Relaxed point defects in MgSiGa2N4 (Pmn21)

Each is one defect in a periodic cell, named by the atoms that it adds and removes. Nearby atoms may have rearranged, and its site needn't be the most stable one. Unless it was free, the lattice is the bulk crystal's, which may come from another functional.

One N vacancy (Ga16Mg8N31Si8, charge +3), loosely relaxed in r2SCAN:
63
Lattice="6.4034 5.3871 -5.0908 6.4034 -5.3871 -5.0908 -6.4034 5.3871 -5.0908" pbc="T T T"
N 6.404 4.66 -13.205
Ga 4.781 3.687 -12.709
Ga 8.027 3.687 -12.709
N 6.405 1.051 -10.969
N 1.786 3.613 -10.769
N 4.628 3.624 -10.775
N 8.18 3.624 -10.775
N 1.782 9.018 -10.783
N 3.203 0.731 -10.66
N 9.605 0.731 -10.659
N 3.2 6.119 -10.659
Ga 1.607 1.768 -10.2
Ga 4.748 1.791 -10.155
Ga 8.061 1.792 -10.154
Si 3.2 4.434 -10.179
Mg 6.404 4.528 -10.212
Ga 1.62 7.18 -10.21
N 3.216 -1.069 -8.439
N 9.592 -1.069 -8.439
N 3.22 4.347 -8.428
N -1.43 1.734 -8.242
N 1.43 1.734 -8.242
N 4.976 1.777 -8.232
N 7.831 1.777 -8.232
N -1.447 7.168 -8.245
N 1.448 7.167 -8.245
N 6.404 -0.728 -8.058
N 6.404 4.674 -8.131
Mg 3.248 0.811 -7.668
Mg 9.559 0.811 -7.668
Mg 3.208 6.251 -7.652
Ga 4.795 -1.809 -7.646
Ga 8.012 -1.808 -7.646
Si 0 0.95 -7.6
Si 6.404 0.988 -7.635
Ga 4.862 3.625 -7.628
Ga 7.946 3.625 -7.628
Ga -1.926 3.374 -7.523
Ga 1.926 3.374 -7.524
Si 0 6.784 -7.515
N 6.404 -4.332 -5.878
N 0.001 1.061 -5.875
N 6.404 1.1 -5.884
N 4.618 -1.774 -5.679
N -1.766 3.624 -5.675
N 1.767 3.624 -5.676
N 4.622 3.631 -5.693
Mg 6.404 -0.875 -5.556
N 3.205 0.732 -5.569
Ga 4.797 -3.619 -5.109
Si 3.205 -0.953 -5.088
Ga -1.601 1.745 -5.056
Ga 1.602 1.745 -5.055
Ga 4.784 1.793 -5.119
Si -3.217 4.445 -5.08
Si 3.218 4.445 -5.08
Mg 0.001 4.517 -5.077
Mg 6.404 4.528 -5.123
N 3.184 -1.04 -3.337
N -1.429 1.756 -3.13
N 1.429 1.756 -3.13
Mg 3.196 0.864 -2.561
Si 0.001 0.962 -2.526

One N vacancy (Ga16Mg8N31Si8, charge -3), loosely relaxed in r2SCAN:
63
Lattice="6.4034 5.3871 -5.0908 6.4034 -5.3871 -5.0908 -6.4034 5.3871 -5.0908" pbc="T T T"
N 6.291 4.512 -13.177
Mg 3.288 6.271 -12.789
Ga 4.758 3.536 -12.687
Ga 7.975 3.669 -12.738
N 6.402 1.092 -10.97
N 3.281 0.662 -10.799
N 8.195 3.616 -10.776
N 1.773 3.67 -10.835
N 1.771 9.01 -10.776
N 4.596 3.593 -10.749
N 3.174 6.135 -10.712
N 9.635 0.763 -10.608
Ga 4.742 1.75 -10.167
Ga 8.018 1.78 -10.168
Si 3.179 4.448 -10.179
Mg 0.033 4.513 -10.186
Mg 6.384 4.481 -10.219
Ga 1.606 7.166 -10.176
Mg 0.018 9.973 -10.165
Ga 1.616 1.741 -9.984
N 3.207 -1.033 -8.456
N 9.622 -1.04 -8.396
N 3.256 4.47 -8.445
N -1.25 1.748 -8.237
N 4.928 1.758 -8.213
N 7.82 1.754 -8.221
N -1.45 7.102 -8.245
N 1.428 7.167 -8.224
N 6.376 -0.708 -8.141
N 0.024 4.676 -8.105
N 6.414 4.652 -8.131
Ga 7.986 -1.771 -7.657
Mg 2.891 0.964 -7.726
Ga 1.667 3.405 -7.664
Ga 4.799 -1.743 -7.641
Si 0.243 0.837 -7.59
Si 6.37 0.96 -7.624
Ga -1.514 3.578 -7.634
Ga 4.779 3.63 -7.644
Ga 7.992 3.606 -7.628
Si 0.001 6.345 -7.627
Mg 3.193 6.286 -7.614
N 6.394 -4.328 -5.945
N 6.393 1.059 -5.881
N -0.075 0.983 -5.801
N 4.645 -1.746 -5.69
N -1.767 3.587 -5.692
N 4.627 3.646 -5.682
N 3.206 0.726 -5.559
N 1.759 3.725 -5.573
Ga 1.564 1.81 -5.204
Mg -0.017 4.548 -5.15
Ga 4.868 -3.595 -5.078
Si 3.213 -0.958 -5.088
Ga -1.637 1.748 -5.07
Ga 4.776 1.786 -5.103
Si -3.183 4.431 -5.112
Si 3.202 4.452 -5.04
N 3.224 -1.119 -3.346
N 1.412 1.774 -3.199
N -1.45 1.793 -3.127
Mg 3.171 0.833 -2.648
Si -0.004 0.975 -2.569

One N vacancy (Ga16Mg8N31Si8, charge +1), loosely relaxed in r2SCAN:
63
Lattice="6.4034 5.3871 -5.0908 6.4034 -5.3871 -5.0908 -6.4034 5.3871 -5.0908" pbc="T T T"
N 6.402 4.664 -13.137
Ga 4.786 3.595 -12.709
Ga 8.019 3.595 -12.709
N 6.403 1.061 -10.974
N 1.778 3.621 -10.776
N 4.634 3.627 -10.768
N 8.172 3.627 -10.769
N 1.776 9.011 -10.771
N 3.211 0.719 -10.662
N 9.594 0.719 -10.663
N 3.224 6.109 -10.672
Ga 1.621 1.774 -10.198
Ga 4.798 1.775 -10.169
Ga 8.007 1.775 -10.169
Si 3.205 4.422 -10.166
Mg 6.402 4.495 -10.21
Ga 1.614 7.168 -10.176
N 3.205 -1.06 -8.426
N 9.6 -1.06 -8.426
N 3.2 4.33 -8.426
N -1.433 1.775 -8.216
N 1.431 1.775 -8.215
N 4.977 1.764 -8.224
N 7.828 1.764 -8.224
N -1.429 7.154 -8.231
N 1.427 7.154 -8.231
N 6.403 -0.726 -8.115
N -0.001 4.668 -8.125
N 6.402 4.656 -8.131
Mg 3.211 0.857 -7.674
Mg 9.594 0.858 -7.674
Si -0.001 0.97 -7.723
Mg 3.2 6.247 -7.675
Ga 4.818 -1.774 -7.635
Ga 7.987 -1.774 -7.635
Si 6.403 0.96 -7.621
Ga -1.589 3.636 -7.637
Ga 1.587 3.636 -7.637
Ga 4.811 3.606 -7.629
Ga 7.994 3.606 -7.629
Si -0.001 6.352 -7.626
N 6.403 -4.341 -5.878
N 6.403 1.055 -5.876
N 4.623 -1.766 -5.685
N -1.759 3.61 -5.69
N 1.757 3.609 -5.69
N 4.624 3.624 -5.68
N 3.178 0.722 -5.58
Ga 4.78 -3.613 -5.107
Si 3.197 -0.966 -5.075
Mg 6.403 -0.861 -5.13
Ga -1.593 1.772 -5.093
Ga 1.592 1.773 -5.093
Ga 4.788 1.781 -5.085
Si -3.197 4.417 -5.076
Si 3.195 4.417 -5.076
Mg -0.001 4.54 -5.118
Mg 6.402 4.513 -5.114
N 3.201 -1.057 -3.335
N -1.421 1.759 -3.147
N 1.419 1.759 -3.147
Mg 3.202 0.86 -2.584
Si -0.001 0.947 -2.533

One N vacancy (Ga16Mg8N31Si8, charge -1), loosely relaxed in r2SCAN:
63
Lattice="6.4034 5.3871 -5.0908 6.4034 -5.3871 -5.0908 -6.4034 5.3871 -5.0908" pbc="T T T"
N 6.37 4.692 -13.117
Ga 4.79 3.617 -12.687
Ga 7.994 3.628 -12.708
N 6.398 1.051 -10.96
N 8.206 3.613 -10.777
N 1.777 9.025 -10.775
N 9.558 0.681 -10.746
N 1.771 3.619 -10.734
N 4.653 3.655 -10.736
N 3.207 0.738 -10.613
N 3.174 6.096 -10.632
Ga 1.566 1.768 -10.15
Ga 8.022 1.768 -10.19
Mg 6.479 4.634 -10.227
Ga 1.624 7.177 -10.172
Mg -0.005 9.927 -10.172
Ga 4.805 1.795 -10.147
Si 3.195 4.421 -10.138
N 3.199 -1.056 -8.431
N 9.604 -1.034 -8.418
N -1.55 1.818 -8.391
N 3.193 4.293 -8.4
N 1.309 1.755 -8.155
N 4.969 1.761 -8.205
N 7.826 1.769 -8.238
N -1.417 7.168 -8.205
N 1.42 7.174 -8.226
N 6.418 -0.72 -8.118
N 6.408 4.648 -8.114
N 0.005 4.676 -8.118
Mg 3.228 6.254 -7.768
Ga 4.828 -1.798 -7.696
Ga -1.608 3.629 -7.673
Ga 8.008 -1.777 -7.604
Mg 3.155 0.874 -7.647
Mg 9.585 0.869 -7.648
Si -0.222 1.022 -7.604
Si 6.405 0.963 -7.619
Ga 1.576 3.594 -7.579
Ga 4.823 3.612 -7.608
Ga 7.996 3.617 -7.644
Mg -3.172 6.251 -7.628
Si 0.005 6.357 -7.612
N 6.382 -4.353 -5.893
N 6.432 1.065 -5.88
N 4.639 -1.772 -5.748
N -1.761 3.626 -5.718
N 4.638 3.626 -5.656
N 3.315 0.712 -5.579
N 1.766 3.546 -5.643
Ga -1.445 1.688 -5.344
Ga 4.738 -3.623 -5.199
Si 3.236 -0.951 -5.103
Mg 6.398 -0.86 -5.13
Ga 4.817 1.78 -5.071
Si -3.187 4.418 -5.077
Si 3.178 4.396 -5.08
Mg 0.018 4.503 -5.12
Ga 1.55 1.579 -5.025
N 3.195 -1.028 -3.353
N -1.366 1.749 -3.252
N 1.503 1.775 -3.002
Si 0.042 0.961 -2.554

One N vacancy (Ga16Mg8N31Si8, charge +2, atomic moments summing to 0.5 μB), relaxed in r2SCAN:
63
Lattice="6.4034 5.3871 -5.0908 6.4034 -5.3871 -5.0908 -6.4034 5.3871 -5.0908" pbc="T T T"
N 6.404 4.655 -13.211
Ga 4.794 3.659 -12.712
Ga 8.014 3.659 -12.712
N 6.404 1.053 -10.965
N 1.784 3.616 -10.77
N 4.629 3.622 -10.773
N 8.179 3.622 -10.773
N 1.781 9.014 -10.778
N 3.203 0.73 -10.662
N 9.605 0.729 -10.662
N 3.202 6.117 -10.661
Ga 1.609 1.769 -10.193
Ga 4.762 1.786 -10.161
Ga 8.046 1.786 -10.161
Si 3.201 4.433 -10.175
Mg 6.404 4.526 -10.209
Ga 1.621 7.175 -10.201
N 3.21 -1.062 -8.434
N 9.598 -1.062 -8.433
N 3.207 4.338 -8.427
N -1.424 1.743 -8.239
N 1.424 1.743 -8.239
N 4.977 1.77 -8.23
N 7.83 1.77 -8.231
N -1.442 7.159 -8.241
N 1.443 7.159 -8.241
N 6.404 -0.727 -8.074
N 6.404 4.666 -8.122
Mg 3.226 0.842 -7.667
Mg 9.582 0.843 -7.667
Mg 3.212 6.248 -7.66
Ga 4.803 -1.794 -7.639
Ga 8.004 -1.794 -7.639
Si 0.001 0.948 -7.61
Si 6.404 0.976 -7.628
Ga -1.75 3.487 -7.577
Ga 1.751 3.487 -7.577
Ga 4.837 3.614 -7.626
Ga 7.971 3.614 -7.626
Si 0 6.607 -7.557
N 6.404 -4.329 -5.881
N 0.001 1.056 -5.879
N 6.404 1.085 -5.878
N 4.62 -1.771 -5.679
N -1.764 3.628 -5.677
N 1.765 3.628 -5.677
N 4.623 3.627 -5.687
N 3.203 0.73 -5.57
Mg 6.404 -0.873 -5.391
Ga 4.795 -3.618 -5.102
Si 3.203 -0.954 -5.084
Ga -1.604 1.76 -5.071
Ga 1.605 1.76 -5.071
Ga 4.783 1.788 -5.11
Si -3.21 4.439 -5.081
Si 3.211 4.439 -5.081
Mg 0.001 4.521 -5.081
Mg 6.404 4.526 -5.13
N 3.197 -1.049 -3.336
N -1.427 1.761 -3.136
N 1.428 1.761 -3.136
Mg 3.192 0.861 -2.57
Si 0.001 0.962 -2.531

One N vacancy (Ga16Mg8N31Si8, charge -2, atomic moments summing to 0.6 μB), loosely relaxed in r2SCAN:
63
Lattice="6.4034 5.3871 -5.0908 6.4034 -5.3871 -5.0908 -6.4034 5.3871 -5.0908" pbc="T T T"
N 6.389 4.69 -13.121
Ga 4.799 3.632 -12.69
Ga 7.995 3.638 -12.696
Mg 3.214 6.262 -12.728
N 6.402 1.045 -10.954
N 1.762 3.618 -10.765
N 8.196 3.629 -10.761
N 1.77 9.026 -10.766
N 3.235 0.711 -10.665
N 9.557 0.692 -10.718
N 4.627 3.642 -10.748
N 3.083 6.088 -10.639
Mg 6.428 4.718 -10.266
Ga 1.598 1.761 -10.208
Ga 4.797 1.79 -10.163
Ga 8.018 1.782 -10.179
Si 3.173 4.428 -10.153
Ga 1.595 7.18 -10.163
Mg -0.002 9.938 -10.159
N 3.198 -1.044 -8.429
N 9.604 -1.035 -8.424
N -1.482 1.794 -8.352
N 3.195 4.312 -8.411
N 1.392 1.77 -8.264
N 4.972 1.766 -8.218
N 7.833 1.768 -8.23
N -1.415 7.175 -8.207
N 1.413 7.18 -8.213
N 6.408 -0.714 -8.123
N 0.002 4.678 -8.113
N 6.406 4.652 -8.123
Ga 4.815 -1.787 -7.657
Mg 3.206 6.254 -7.73
Ga 8 -1.781 -7.627
Mg 3.166 0.877 -7.64
Si 6.404 0.967 -7.623
Ga -1.595 3.595 -7.641
Ga 1.585 3.582 -7.607
Ga 4.824 3.621 -7.625
Ga 7.988 3.623 -7.639
Si 0.001 6.357 -7.605
Si -0.088 1.044 -7.547
N 6.394 -4.363 -5.898
N 6.413 1.072 -5.886
N 4.643 -1.77 -5.71
N -1.768 3.581 -5.692
N 1.77 3.559 -5.666
N 4.638 3.635 -5.665
N 3.347 0.702 -5.568
Ga -1.488 1.595 -5.256
Ga 4.766 -3.628 -5.17
Si 3.239 -0.952 -5.082
Mg 6.401 -0.855 -5.125
Ga 1.523 1.559 -5.127
Ga 4.818 1.789 -5.071
Si -3.178 4.406 -5.081
Si 3.175 4.4 -5.084
Mg 0.006 4.48 -5.126
N 3.204 -1.049 -3.336
N -1.422 1.768 -3.139
N 1.474 1.773 -3.046
Mg 3.219 0.865 -2.581
Si 0.016 0.967 -2.559

One Mg vacancy (Ga16Mg7N32Si8, charge -2), relaxed in r2SCAN:
63
Lattice="6.4034 5.3871 -5.0908 6.4034 -5.3871 -5.0908 -6.4034 5.3871 -5.0908" pbc="T T T"
N 6.405 4.66 -13.222
Ga 4.811 3.603 -12.726
Ga 8 3.603 -12.726
N 6.405 1.109 -10.961
N 1.864 3.573 -10.814
N 4.664 3.641 -10.776
N 8.148 3.642 -10.776
N 1.785 8.998 -10.764
N 3.204 0.716 -10.668
N 9.607 0.716 -10.668
N 3.211 6.108 -10.671
Ga 1.595 1.814 -10.195
Ga 4.786 1.791 -10.184
Ga 8.025 1.791 -10.184
Si 3.199 4.413 -10.189
Mg 6.406 4.536 -10.204
Ga 1.583 7.103 -10.184
N 3.209 -1.061 -8.428
N 9.602 -1.061 -8.429
N 3.213 4.333 -8.436
N 6.406 -0.709 -8.186
N -1.426 1.755 -8.239
N 1.43 1.755 -8.239
N 4.969 1.764 -8.249
N 7.843 1.764 -8.249
N -1.423 7.142 -8.228
N 1.428 7.142 -8.228
N 6.406 4.652 -8.11
N 0.002 4.654 -7.935
Mg 3.205 0.857 -7.679
Mg 9.607 0.856 -7.679
Ga -1.569 3.623 -7.68
Ga 1.573 3.623 -7.68
Mg 3.21 6.25 -7.671
Ga 4.849 -1.752 -7.593
Ga 7.962 -1.752 -7.593
Si 0.002 0.96 -7.636
Si 6.406 0.961 -7.627
Ga 4.808 3.594 -7.618
Ga 8.003 3.595 -7.617
Si 0.003 6.329 -7.614
N 6.406 -4.354 -5.888
N 0.002 1.058 -5.89
N 6.406 1.184 -5.946
N 4.544 -1.814 -5.723
N -1.788 3.609 -5.698
N 1.793 3.609 -5.698
N 4.623 3.611 -5.673
N 3.197 0.721 -5.58
Mg 0.002 4.536 -5.217
Ga 4.814 -3.574 -5.104
Si 3.209 -0.973 -5.097
Ga 4.827 1.716 -5.094
Ga -1.615 1.784 -5.091
Ga 1.619 1.784 -5.092
Si -3.196 4.418 -5.08
Si 3.201 4.419 -5.08
Mg 6.406 4.502 -5.137
N 3.194 -1.054 -3.345
N -1.418 1.765 -3.145
N 1.422 1.765 -3.145
Mg 3.198 0.863 -2.58
Si 0.002 0.957 -2.538

One Mg vacancy (Ga16Mg7N32Si8, charge -1, atomic moments summing to 0.7 μB), loosely relaxed in r2SCAN:
63
Lattice="6.4034 5.3871 -5.0908 6.4034 -5.3871 -5.0908 -6.4034 5.3871 -5.0908" pbc="T T T"
N 6.406 4.663 -13.215
Ga 4.814 3.602 -12.74
Ga 7.998 3.602 -12.739
N 6.406 1.112 -10.966
N 1.901 3.551 -10.838
N 4.635 3.628 -10.787
N 8.175 3.629 -10.786
N 1.781 9 -10.766
N 3.201 0.721 -10.667
N 9.609 0.72 -10.666
N 3.207 6.117 -10.667
Ga 1.594 1.783 -10.177
Ga 4.789 1.78 -10.18
Ga 8.022 1.781 -10.18
Si 3.215 4.444 -10.166
Mg 6.405 4.529 -10.212
Ga 1.579 7.114 -10.182
N 3.207 -1.054 -8.427
N 9.604 -1.054 -8.427
N 3.21 4.333 -8.429
N 6.406 -0.71 -8.185
N -1.426 1.761 -8.232
N 1.43 1.76 -8.233
N 4.971 1.764 -8.247
N 7.841 1.764 -8.247
N -1.422 7.144 -8.229
N 1.427 7.144 -8.229
N 6.406 4.654 -8.119
N 0.002 4.651 -7.953
Mg 3.206 0.863 -7.674
Mg 9.606 0.863 -7.674
Ga -1.567 3.625 -7.665
Ga 1.571 3.625 -7.664
Mg 3.204 6.252 -7.669
Ga 4.848 -1.753 -7.633
Ga 7.963 -1.752 -7.635
Si 0.002 0.964 -7.629
Si 6.406 0.962 -7.629
Ga 4.813 3.595 -7.618
Ga 7.999 3.596 -7.617
Si 0.003 6.329 -7.621
N 6.406 -4.349 -5.887
N 0.002 1.055 -5.884
N 6.407 1.155 -5.939
N 4.507 -1.838 -5.746
N -1.79 3.613 -5.692
N 1.795 3.612 -5.692
N 4.628 3.612 -5.675
N 3.202 0.729 -5.576
Mg 0.002 4.539 -5.225
Ga 4.814 -3.604 -5.086
Si 3.193 -0.944 -5.075
Ga 4.831 1.725 -5.091
Ga -1.613 1.787 -5.088
Ga 1.617 1.786 -5.088
Si -3.201 4.419 -5.08
Si 3.206 4.419 -5.08
Mg 6.406 4.502 -5.133
N 3.198 -1.054 -3.338
N -1.42 1.766 -3.14
N 1.425 1.765 -3.14
Mg 3.204 0.865 -2.579
Si 0.002 0.956 -2.538

One Ga vacancy (Ga15Mg8N32Si8, charge -3), loosely relaxed in r2SCAN:
63
Lattice="6.4034 5.3871 -5.0908 6.4034 -5.3871 -5.0908 -6.4034 5.3871 -5.0908" pbc="T T T"
N 6.402 4.653 -13.193
Ga 4.81 3.608 -12.725
Ga 7.995 3.612 -12.733
N 6.425 1.083 -10.979
N 4.624 3.625 -10.78
N 8.187 3.623 -10.778
N 1.759 3.801 -10.827
N 1.804 8.993 -10.779
N 3.365 0.628 -10.695
N 9.586 0.733 -10.652
N 3.232 6.144 -10.654
Ga 4.746 1.764 -10.194
Ga 8.022 1.777 -10.173
Si 3.165 4.427 -10.198
Mg 6.395 4.497 -10.218
Ga 1.622 7.148 -10.194
Mg 0.079 10.012 -10.202
N 3.207 -1.095 -8.436
N 9.608 -1.068 -8.437
N 3.212 4.351 -8.435
N -1.441 1.75 -8.216
N 4.985 1.778 -8.23
N 7.832 1.757 -8.22
N -1.44 7.146 -8.235
N 1.419 7.145 -8.239
N 6.384 -0.72 -8.148
N 6.413 4.645 -8.15
N -0.012 4.666 -8.113
N 1.425 1.754 -8.048
Mg 3.162 0.874 -7.809
Mg 9.602 0.834 -7.653
Ga 1.595 3.559 -7.691
Mg 3.206 6.247 -7.659
Ga 4.817 -1.787 -7.63
Ga 7.989 -1.808 -7.572
Si 0.024 0.975 -7.601
Si 6.393 0.952 -7.626
Ga -1.595 3.599 -7.629
Ga 4.817 3.623 -7.63
Ga 7.993 3.616 -7.627
Mg -3.258 6.275 -7.577
Si -0.01 6.346 -7.626
N 6.288 -4.38 -5.935
N 6.392 1.053 -5.882
N -0.029 0.999 -5.841
N 4.622 -1.759 -5.679
N -1.737 3.56 -5.69
N 1.779 3.645 -5.692
N 4.646 3.633 -5.676
N 3.211 0.724 -5.61
Ga 4.844 -3.626 -5.091
Si 3.208 -0.944 -5.087
Mg 6.425 -0.913 -5.12
Ga -1.599 1.755 -5.071
Ga 1.599 1.777 -5.138
Ga 4.782 1.779 -5.096
Si -3.148 4.427 -5.101
Si 3.202 4.43 -5.082
Mg -0.002 4.536 -5.15
N 3.198 -1.042 -3.341
N -1.446 1.769 -3.153
N 1.401 1.761 -3.176
Si -0.023 0.959 -2.505

One Ga vacancy (Ga15Mg8N32Si8, charge -2, atomic moments summing to 0.7 μB), loosely relaxed in r2SCAN:
63
Lattice="6.4034 5.3871 -5.0908 6.4034 -5.3871 -5.0908 -6.4034 5.3871 -5.0908" pbc="T T T"
N 6.405 4.663 -13.195
Ga 4.824 3.606 -12.731
Ga 7.997 3.617 -12.736
N 6.436 1.073 -10.974
N 1.759 3.86 -10.857
N 4.625 3.603 -10.779
N 8.182 3.62 -10.782
N 1.797 9.002 -10.785
N 3.388 0.631 -10.707
N 3.195 6.106 -10.672
N 9.588 0.729 -10.644
Ga 4.767 1.737 -10.188
Ga 8.024 1.775 -10.173
Si 3.227 4.424 -10.155
Mg 6.4 4.491 -10.216
Ga 1.607 7.17 -10.184
Mg 0.08 10.029 -10.206
N 3.205 -1.087 -8.442
N 9.613 -1.064 -8.424
N 3.21 4.337 -8.418
N -1.434 1.755 -8.224
N 4.99 1.774 -8.225
N 7.831 1.755 -8.219
N -1.432 7.148 -8.235
N 1.426 7.145 -8.236
N 6.388 -0.727 -8.134
N -0.008 4.667 -8.106
N 6.408 4.65 -8.146
N 1.428 1.78 -8.041
Mg 3.165 0.877 -7.809
Ga 7.983 -1.819 -7.652
Mg 9.61 0.852 -7.676
Ga 4.803 -1.793 -7.637
Si 0.022 0.98 -7.608
Si 6.397 0.953 -7.62
Ga -1.597 3.6 -7.63
Ga 1.589 3.576 -7.643
Ga 4.828 3.614 -7.617
Ga 7.992 3.617 -7.633
Mg 3.205 6.247 -7.645
Mg -3.239 6.258 -7.586
Si -0.004 6.349 -7.619
N 6.289 -4.348 -5.941
N 6.399 1.039 -5.874
N -0.036 0.996 -5.848
N 4.611 -1.764 -5.689
N -1.76 3.541 -5.692
N 1.774 3.645 -5.663
N 4.651 3.637 -5.669
N 3.208 0.723 -5.609
Ga 4.832 -3.623 -5.095
Si 3.2 -0.947 -5.089
Mg 6.372 -0.905 -5.095
Ga -1.607 1.743 -5.085
Ga 1.601 1.768 -5.143
Ga 4.78 1.777 -5.094
Si -3.156 4.436 -5.106
Si 3.205 4.431 -5.073
Mg -0.018 4.529 -5.146
N 3.198 -1.05 -3.346
N 1.408 1.75 -3.173
N -1.451 1.762 -3.171
Si -0.027 0.962 -2.512

One Si vacancy (Ga16Mg8N32Si7, charge -4), relaxed in r2SCAN:
63
Lattice="6.4034 5.3871 -5.0908 6.4034 -5.3871 -5.0908 -6.4034 5.3871 -5.0908" pbc="T T T"
N 6.404 4.388 -13.252
Ga 4.852 3.593 -12.735
Ga 7.957 3.593 -12.735
Mg 3.249 6.233 -12.747
N 6.405 1.068 -10.962
N 4.593 3.594 -10.766
N 8.217 3.594 -10.765
N 1.767 3.68 -10.792
N 1.775 9.007 -10.786
N 3.207 0.705 -10.694
N 9.603 0.705 -10.694
N 3.196 6.128 -10.661
Mg 6.405 4.549 -10.344
Ga 4.763 1.763 -10.166
Ga 8.047 1.763 -10.165
Si 3.201 4.449 -10.159
Mg 0.001 4.517 -10.166
Ga 1.616 7.167 -10.165
Ga 1.604 1.8 -10.116
Mg 0.001 9.966 -10.119
N 3.201 -1.073 -8.435
N 9.609 -1.074 -8.435
N 3.244 4.407 -8.425
N -1.657 1.869 -8.3
N 1.66 1.869 -8.3
N 4.983 1.75 -8.219
N 7.826 1.75 -8.219
N -1.449 7.073 -8.225
N 1.451 7.074 -8.225
N 6.405 -0.716 -8.146
N 0.002 4.655 -8.087
N 6.405 4.651 -8.124
Mg 3.157 0.846 -7.657
Mg 3.223 6.264 -7.658
Ga 4.809 -1.766 -7.63
Ga 8 -1.766 -7.63
Si 6.405 0.956 -7.625
Ga -1.604 3.559 -7.648
Ga 1.607 3.559 -7.648
Ga 4.811 3.616 -7.645
Ga 7.999 3.616 -7.646
Si 0.002 6.326 -7.622
N 6.404 -4.319 -5.894
N 6.405 1.048 -5.879
N 4.639 -1.707 -5.701
N 0.002 1.043 -5.666
N -1.782 3.643 -5.678
N 1.785 3.643 -5.678
N 4.632 3.62 -5.695
N 3.211 0.741 -5.57
Mg 0.001 4.504 -5.165
Si 3.205 -0.938 -5.068
Ga -1.557 1.768 -5.112
Ga 1.56 1.768 -5.112
Ga 4.791 1.78 -5.074
Si -3.202 4.426 -5.085
Si 3.205 4.427 -5.086
Ga 4.802 -3.587 -5.025
N 3.162 -0.98 -3.335
N -1.442 1.793 -3.096
N 1.444 1.793 -3.096
Mg 3.183 0.877 -2.567
Si 0.001 0.973 -2.55

One Si vacancy (Ga16Mg8N32Si7, charge -3, atomic moments summing to 0.7 μB), loosely relaxed in r2SCAN:
63
Lattice="6.4034 5.3871 -5.0908 6.4034 -5.3871 -5.0908 -6.4034 5.3871 -5.0908" pbc="T T T"
N 6.405 4.399 -13.194
Ga 4.847 3.58 -12.74
Ga 7.962 3.58 -12.74
N 6.405 1.071 -10.968
N 4.587 3.591 -10.77
N 8.223 3.591 -10.771
N 1.765 3.658 -10.793
N 1.765 9.011 -10.787
N 3.191 0.715 -10.685
N 9.618 0.715 -10.685
N 3.19 6.116 -10.673
Mg 6.405 4.491 -10.395
Ga 4.764 1.762 -10.17
Ga 8.045 1.763 -10.17
Si 3.196 4.436 -10.16
Mg 0.001 4.514 -10.176
Ga 1.609 7.165 -10.169
Ga 1.591 1.794 -10.078
Mg 0.001 9.964 -10.074
N 3.202 -1.081 -8.438
N 9.607 -1.081 -8.438
N 3.247 4.409 -8.428
N -1.651 1.874 -8.25
N 1.654 1.875 -8.251
N 4.984 1.751 -8.224
N 7.825 1.751 -8.224
N 6.404 4.664 -8.159
N -1.452 7.067 -8.231
N 1.455 7.068 -8.231
N 6.405 -0.719 -8.142
N 0.001 4.656 -8.095
Mg 3.173 0.841 -7.666
Mg 9.637 0.841 -7.666
Ga -1.608 3.585 -7.655
Ga 1.61 3.586 -7.655
Ga 4.813 3.616 -7.652
Ga 7.996 3.617 -7.653
Mg 3.228 6.265 -7.656
Ga 4.811 -1.77 -7.632
Ga 7.998 -1.77 -7.632
Si 6.405 0.957 -7.626
Si 0.001 6.326 -7.627
N 6.405 -4.324 -5.887
N 6.405 1.045 -5.881
N 4.641 -1.728 -5.702
N 4.641 3.624 -5.695
N -1.782 3.656 -5.683
N 1.784 3.655 -5.684
N 3.217 0.729 -5.581
N 0.002 1.067 -5.606
Mg 0.001 4.525 -5.155
Si 3.21 -0.951 -5.069
Ga -1.641 1.806 -5.125
Ga 1.645 1.807 -5.124
Ga 4.798 1.778 -5.078
Si -3.211 4.433 -5.086
Si 3.213 4.433 -5.086
Ga 4.815 -3.593 -4.987
N 3.159 -0.978 -3.338
N -1.423 1.783 -3.139
N 1.426 1.783 -3.138
Mg 3.179 0.877 -2.565
Si 0.001 0.961 -2.539

One interstitial N atom (Ga16Mg8N33Si8, charge +1, atomic moments summing to 1.5 μB), loosely relaxed in r2SCAN:
65
Lattice="6.4034 5.3871 -5.0908 6.4034 -5.3871 -5.0908 -6.4034 5.3871 -5.0908" pbc="T T T"
N 6.416 4.673 -13.209
Ga 4.829 3.636 -12.71
Ga 8.028 3.704 -12.707
N 6.419 1.113 -10.916
N 1.8 3.62 -10.782
N 4.634 3.642 -10.774
N 8.146 3.651 -10.768
N 1.783 9.028 -10.778
N 3.212 0.75 -10.672
N 9.591 0.707 -10.665
N 3.195 6.122 -10.634
Ga 1.613 1.788 -10.175
Ga 4.779 1.81 -10.157
Si 3.208 4.431 -10.162
Mg 6.389 4.54 -10.197
Ga 1.618 7.188 -10.166
Ga 8.052 1.811 -10.147
N -0.494 4.282 -8.634
N 9.618 -1.085 -8.418
N 3.218 -1.008 -8.449
N 3.261 4.33 -8.418
N -1.489 1.653 -8.228
N 1.421 1.766 -8.219
N 4.982 1.773 -8.219
N 7.84 1.766 -8.214
N -1.381 7.155 -8.208
N 1.496 7.27 -8.209
N 6.394 4.672 -8.108
N 6.408 -0.737 -8.049
N 0.417 4.875 -7.919
Ga 4.769 -1.806 -7.678
Mg 3.227 0.863 -7.652
Mg 3.216 6.254 -7.666
Ga 8.03 -1.82 -7.646
Mg 9.555 0.786 -7.635
Si -0.012 0.956 -7.614
Si 6.409 0.982 -7.622
Ga -1.877 3.399 -7.59
Ga 4.853 3.614 -7.61
Ga 7.94 3.616 -7.62
Ga 1.81 3.505 -7.537
Si 0.09 6.587 -7.532
N 6.403 -4.315 -5.872
N 0.001 1.068 -5.878
N 6.418 1.087 -5.878
N 4.534 -1.822 -5.759
N -1.771 3.632 -5.694
N 4.641 3.621 -5.669
N 3.22 0.728 -5.551
N 1.791 3.599 -5.631
Mg 6.358 -0.918 -5.538
Ga 4.775 -3.628 -5.096
Si 3.18 -0.965 -5.089
Ga 1.614 1.747 -5.058
Ga -1.605 1.766 -5.074
Ga 4.813 1.776 -5.069
Si 3.221 4.423 -5.058
Si -3.206 4.46 -5.089
Mg 0.014 4.542 -5.107
Mg 6.411 4.539 -5.113
N 3.121 -1.061 -3.344
N 1.44 1.739 -3.125
N -1.416 1.755 -3.149
Mg 3.232 0.852 -2.578
Si 0.004 0.962 -2.522
